Relaxed crystal structures

EuCu (Pm-3m), relaxed in r2SCAN:
{"group": "Pm-3m", "cell": {"a": 3.605}, "sites": [["Eu", "1a", 0, 0, 0], ["Cu", "1b", 0.5, 0.5, 0.5]]}

SrCu (P63/mmc), relaxed in r2SCAN:
{"group": "P6_3/mmc", "cell": {"a": 4.299, "c": 15.598}, "sites": [["Sr", "4f", "1/3", "2/3", 0.6223], ["Cu", "2b", 0, 0, 0.25], ["Cu", "2c", "1/3", "2/3", 0.25]]}

CaCu (Pm-3m), relaxed in r2SCAN:
{"group": "Pm-3m", "cell": {"a": 3.531}, "sites": [["Ca", "1a", 0, 0, 0], ["Cu", "1b", 0.5, 0.5, 0.5]]}

LaNiCu (P-6m2), relaxed in r2SCAN:
{"group": "P-6m2", "cell": {"a": 4.175, "c": 3.94}, "sites": [["La", "1a", 0, 0, 0], ["Cu", "1d", "1/3", "2/3", 0.5], ["Ni", "1f", "2/3", "1/3", 0.5]]}

LaCoCu (P-6m2), relaxed in r2SCAN:
{"group": "P-6m2", "cell": {"a": 4.187, "c": 4.01}, "sites": [["La", "1a", 0, 0, 0], ["Cu", "1d", "1/3", "2/3", 0.5], ["Co", "1f", "2/3", "1/3", 0.5]]}

LaCoCu (P-6m2), relaxed in PBE:
{"group": "P-6m2", "cell": {"a": 4.159, "c": 4.016}, "sites": [["La", "1a", 0, 0, 0], ["Cu", "1d", "1/3", "2/3", 0.5], ["Co", "1f", "2/3", "1/3", 0.5]]}

ThNiCu (P-6m2), relaxed in r2SCAN:
{"group": "P-6m2", "cell": {"a": 4.199, "c": 3.67}, "sites": [["Th", "1a", 0, 0, 0], ["Cu", "1d", "1/3", "2/3", 0.5], ["Ni", "1f", "2/3", "1/3", 0.5]]}

LaThNi2Cu2 (Imm2), relaxed in r2SCAN:
{"group": "Imm2", "cell": {"a": 3.981, "b": 7.627, "c": 7.617}, "sites": [["La", "2a", 0, 0, 0], ["Th", "2b", 0, 0.5, 0.004], ["Cu", "4d", 0, 0.246, 0.3282], ["Ni", "4d", 0, 0.2244, 0.6476]]}

YNiCu (Imm2), relaxed in r2SCAN:
{"group": "Imm2", "cell": {"a": 4.145, "b": 6.827, "c": 7.191}, "sites": [["Y", "2a", 0, 0, 0], ["Y", "2b", 0, 0.5, 0.9134], ["Cu", "4d", 0, 0.304, 0.2917], ["Ni", "4d", 0, 0.1949, 0.6162]]}
